Trigonal Ba2SrIn3Si3H3 from first principles

This crystal was built from BaInSnH (P3m1; itself a constructed crystal) by replacing 33.3% of the Ba by Sr in an ordered pattern, then replacing Sn by Si.

VASP relaxed the cell in HSE06, with PBE PAW potentials (H, Si, Sr_sv, In_d, Ba_sv_GW), a 520 eV cutoff, Gaussian smearing of 0.02 eV, 25% exact exchange screened at 0.2 1/Å, and energies, forces and stresses corrected to twice the k-points along each axis by r2SCAN's change. A copy was also relaxed with r2SCAN (VASP) and the machine-learned potential MACE-MPA-0.

Computing times, on virtual CPUs of a shared AMD EPYC server
Method | k-points | One run
HSE06 (VASP) | 2×2×2 | not given
r2SCAN (VASP) | 4×4×4 | not given
MS2 (GPAW) | 4×4×4 | 4.1 min on 8 CPUs
MS1 (VASP) | 4×4×4 | not given
HSE12 (VASP) | 2×2×2 | not given
MACE-MPA-0 | n/a | under 1 s on 1 CPU
One run is the wall time to compute the 12-atom cell from scratch, at fixed geometry with those k-points, plus any analysis of its bands, orbitals and charges, which differs between methods. Semilocal runs correct the energies, forces and stresses of HSE06 (VASP) for a coarse k-mesh, and a single run's time leaves them out.

Optical values are for the mean permittivity over polarisations, from direct transitions, broadened by 0.1 eV or more, and lack excitons, local fields and phonons. They have a k-mesh of their own (6×6×6), which can leave them a few per cent off. For HSE06 they come from its own bands, often on a coarser mesh. The onset of absorption is not the band gap. In tests on known crystals, it was typically 23% too low in PBEsol and 8% too low in r2SCAN, but 9% too high with the hybrid HSE06. The HSE06 k-mesh is coarse, which can put its gap about 0.1 eV off.

The crystal is trigonal (R3). Its primitive cell in extended XYZ format, in Å:
12
Lattice="4.4565 0 5.272 -2.2283 3.8595 5.272 -2.2283 -3.8595 5.272" pbc="T T T"
H -2.214 -1.381 5.701
H -0.088 2.608 5.701
H 2.303 -1.227 5.701
In -2.22 -1.328 7.658
In -0.04 2.586 7.658
In 2.26 -1.258 7.658
Si 0.038 -2.568 8.233
Si 2.205 1.317 8.233
Si -2.243 1.252 8.233
Sr 0 0 15.687
Ba 0 0 5.201
Ba 0 0 10.488

Band gap (eV): HSE06 gives 0.97, r2SCAN gives 0.77
Formation energy (eV/atom): HSE06 gives −0.390, r2SCAN gives −0.449, MACE-MPA-0 gives −0.356
Volume per atom (Å³): HSE06 gives 22.67, r2SCAN gives 22.77, MACE-MPA-0 gives 22.48
Onset of strong absorption (10 per μm), in eV: HSE06 gives 1.68, r2SCAN gives 1.41

In HSE06 the gap is indirect; the valence edge is mainly Si p and In p. LDA in the program Quantum ESPRESSO disagrees on the band gap, giving 0.44 eV. PBEsol in the program GPAW disagrees on the band gap, giving 0.44 eV.

At 0 K, MACE-MPA-0 finds no imaginary vibration at the zone centre.